Relaxed structures from a DFT study of one Ta atom on free-standing monolayer 1H-MoSe2 with a vacancy of one Mo and all its six Se neighbours

They can include metastable forms and reference structures, such as a clean host or a free molecule. Learned potentials proposed many of the starting structures, and made any amorphous part.

A slab (Mo26Se48Ta, net moment 3 μB), relaxed in r2SCAN+rVV10:
75
Lattice="14.8664 8.5831 0 -14.8664 8.5831 0 0 0 17" pbc="T T F"
Se -1.573 4.818 6.73
Se 1.566 4.955 6.7
Se -4.921 4.743 6.801
Se -10.018 7.548 6.825
Se 8.303 10.448 6.807
Se 4.944 10.522 6.848
Se 6.633 13.323 6.846
Se -3.366 13.384 6.848
Se 3.287 13.419 6.818
Se 4.861 4.701 6.851
Se 10.015 7.538 6.855
Se -6.663 7.623 6.862
Se -3.32 7.639 6.88
Se 6.617 7.607 6.861
Se -0.032 7.728 6.883
Se 3.287 7.695 6.859
Se -11.902 10.194 6.866
Se -8.428 10.459 6.881
Se -5.021 10.488 6.884
Se -1.662 10.606 6.896
Se 1.585 10.621 6.879
Se -6.686 13.298 6.873
Se -0.035 13.769 6.941
Se 11.829 10.18 7.081
Mo -4.872 2.821 8.37
Mo -1.415 3.011 8.402
Mo 1.612 3.145 8.354
Mo 4.717 2.789 8.495
Mo -6.583 5.692 8.498
Mo -3.258 5.65 8.468
Mo 3.249 5.734 8.474
Mo 6.535 5.678 8.514
Mo -0.017 5.775 8.51
Mo -11.712 8.156 8.517
Mo -8.363 8.544 8.513
Mo -5.009 8.569 8.525
Mo 4.966 8.615 8.503
Mo 8.321 8.561 8.49
Mo -1.677 8.654 8.532
Mo 1.626 8.674 8.522
Mo -6.722 11.402 8.532
Mo 6.647 11.418 8.492
Mo -3.361 11.465 8.542
Mo 3.287 11.496 8.514
Mo -0.031 11.633 8.535
Mo 4.966 14.263 8.514
Mo -1.96 14.486 8.548
Mo 1.9 14.552 8.514
Mo 11.706 8.051 8.617
Mo -5.034 14.247 8.552
Se 13.469 9.339 9.93
Se -4.889 4.655 10.093
Se 4.844 4.701 10.143
Se -3.323 7.589 10.143
Se 6.62 7.628 10.142
Se 3.299 7.673 10.141
Se -8.457 10.456 10.147
Se 8.395 10.477 10.092
Se -0.024 13.779 10.13
Se 2.747 1.608 10.158
Se 8.147 4.713 10.193
Se -10.02 7.557 10.2
Se -6.668 7.6 10.162
Se 9.957 7.572 10.237
Se -0.025 7.705 10.171
Se -5.029 10.475 10.184
Se 4.966 10.52 10.158
Se -1.657 10.595 10.181
Se 1.604 10.615 10.17
Se 6.649 13.309 10.155
Se -3.37 13.377 10.245
Se 3.29 13.421 10.208
Ta 0.189 2.674 10.3
Se -1.594 4.654 10.281
Se 1.617 4.872 10.282

A slab (Mo26Se48Ta, net moment 3 μB), relaxed in r2SCAN+rVV10:
75
Lattice="14.8664 8.5831 0 -14.8664 8.5831 0 0 0 17" pbc="T T F"
Se -1.587 4.577 6.714
Se 1.591 4.582 6.724
Se -4.97 4.744 6.682
Se 4.959 4.748 6.665
Se 8.323 4.806 6.713
Se -6.648 7.648 6.707
Se -3.297 7.575 6.716
Se -0.005 7.557 6.72
Se 3.299 7.586 6.707
Se 6.659 7.647 6.715
Se -10.103 7.672 6.724
Se 10.114 7.672 6.714
Se -8.276 10.505 6.665
Se -4.915 10.528 6.715
Se -1.625 10.496 6.679
Se 1.623 10.491 6.682
Se 4.911 10.525 6.716
Se 8.277 10.512 6.679
Se 6.542 13.385 6.72
Se -3.166 13.508 6.714
Se 3.17 13.504 6.713
Se -3.003 1.735 6.794
Se 2.991 1.728 6.759
Se 0.001 13.699 6.794
Mo 1.244 2.588 8.347
Mo -4.927 2.844 8.289
Mo 4.923 2.844 8.27
Mo -3.306 5.616 8.347
Mo 3.308 5.638 8.341
Mo -12.003 8.367 8.348
Mo -8.33 8.63 8.341
Mo 8.35 8.635 8.344
Mo -3.214 11.498 8.344
Mo -0.001 11.479 8.289
Mo 3.21 11.496 8.347
Mo -1.245 2.61 8.362
Mo -0.005 5.624 8.377
Mo -6.641 5.73 8.361
Mo 6.633 5.712 8.355
Mo 9.996 5.772 8.373
Mo 11.987 8.36 8.362
Mo -4.958 8.585 8.355
Mo -1.642 8.562 8.36
Mo 1.641 8.551 8.36
Mo 4.955 8.581 8.355
Mo -6.604 11.472 8.355
Mo 6.594 11.464 8.36
Mo 4.867 14.351 8.377
Mo -1.633 14.785 8.362
Mo 1.638 14.785 8.362
Ta 14.857 8.579 9.069
Se -1.625 4.518 9.976
Se 1.629 4.515 9.963
Se -4.958 4.707 9.98
Se 4.944 4.699 9.978
Se 8.317 4.803 10.01
Se -3.303 7.566 9.991
Se -0.004 7.561 10.014
Se 3.305 7.57 9.998
Se -10.142 7.737 9.963
Se -6.658 7.661 9.998
Se 6.665 7.653 9.987
Se 10.143 7.731 9.972
Se -8.326 10.517 9.977
Se -4.906 10.53 9.987
Se -1.599 10.528 9.981
Se 1.596 10.52 9.98
Se 4.9 10.523 9.991
Se 8.318 10.519 9.981
Se 6.545 13.384 10.014
Se -3.1 13.502 9.972
Se 3.1 13.501 9.976
Se -1.962 1.137 10.335
Se 1.954 1.129 10.329
Se 0.003 14.901 10.335

A slab (Mo26Se48Ta, net moment 3 μB), relaxed in r2SCAN+rVV10:
75
Lattice="14.8664 8.5831 0 -14.8664 8.5831 0 0 0 17" pbc="T T F"
Se 0.008 15.654 6.7
Se 3.276 7.512 6.849
Se -9.94 7.557 6.805
Se 6.583 7.559 6.849
Se 9.943 7.559 6.804
Se -11.831 10.261 6.834
Se 11.823 10.267 6.828
Se -1.634 10.439 6.814
Se 1.627 10.441 6.816
Se -1.598 4.541 6.853
Se 1.591 4.537 6.855
Se -4.925 4.635 6.856
Se 4.92 4.632 6.857
Se -3.281 7.515 6.851
Se -0.002 7.515 6.856
Se -6.585 7.561 6.852
Se -8.299 10.424 6.864
Se 8.295 10.424 6.86
Se -4.893 10.476 6.872
Se 4.89 10.474 6.869
Se -6.57 13.303 6.856
Se 6.57 13.302 6.856
Se -3.039 13.502 6.884
Se 3.046 13.498 6.883
Ta -0.011 0.214 8.499
Mo -1.404 2.636 8.5
Mo 1.39 2.632 8.502
Mo -6.595 5.636 8.501
Mo -3.272 5.585 8.5
Mo -0.003 5.573 8.5
Mo 3.267 5.583 8.5
Mo 6.593 5.636 8.5
Mo -11.592 8.335 8.503
Mo 11.597 8.347 8.499
Mo -8.252 8.518 8.503
Mo -4.915 8.517 8.502
Mo -1.643 8.51 8.5
Mo 1.64 8.509 8.499
Mo 4.911 8.515 8.499
Mo 8.251 8.517 8.498
Mo -10.022 11.306 8.502
Mo -0.007 11.27 8.499
Mo 10.015 11.308 8.499
Mo -6.6 11.396 8.501
Mo -3.176 11.449 8.5
Mo 3.176 11.447 8.499
Mo 6.597 11.394 8.499
Mo -4.882 14.282 8.499
Mo 4.885 14.28 8.502
Mo -1.828 15.089 8.5
Mo 1.837 15.081 8.501
Se -1.598 4.541 10.147
Se 1.592 4.538 10.146
Se -4.924 4.634 10.145
Se 4.92 4.634 10.144
Se -0.001 7.516 10.144
Se 3.277 7.513 10.149
Se 6.583 7.56 10.149
Se -8.299 10.425 10.14
Se 8.295 10.423 10.137
Se -4.893 10.476 10.13
Se 4.89 10.473 10.129
Se -6.57 13.304 10.144
Se 6.57 13.3 10.146
Se -3.04 13.502 10.116
Se 3.046 13.496 10.118
Se -3.28 7.514 10.151
Se -9.94 7.556 10.2
Se -6.584 7.56 10.152
Se 9.942 7.56 10.193
Se -11.831 10.262 10.17
Se 11.822 10.267 10.17
Se -1.633 10.439 10.186
Se 1.628 10.441 10.182
Se 0.007 15.657 10.3
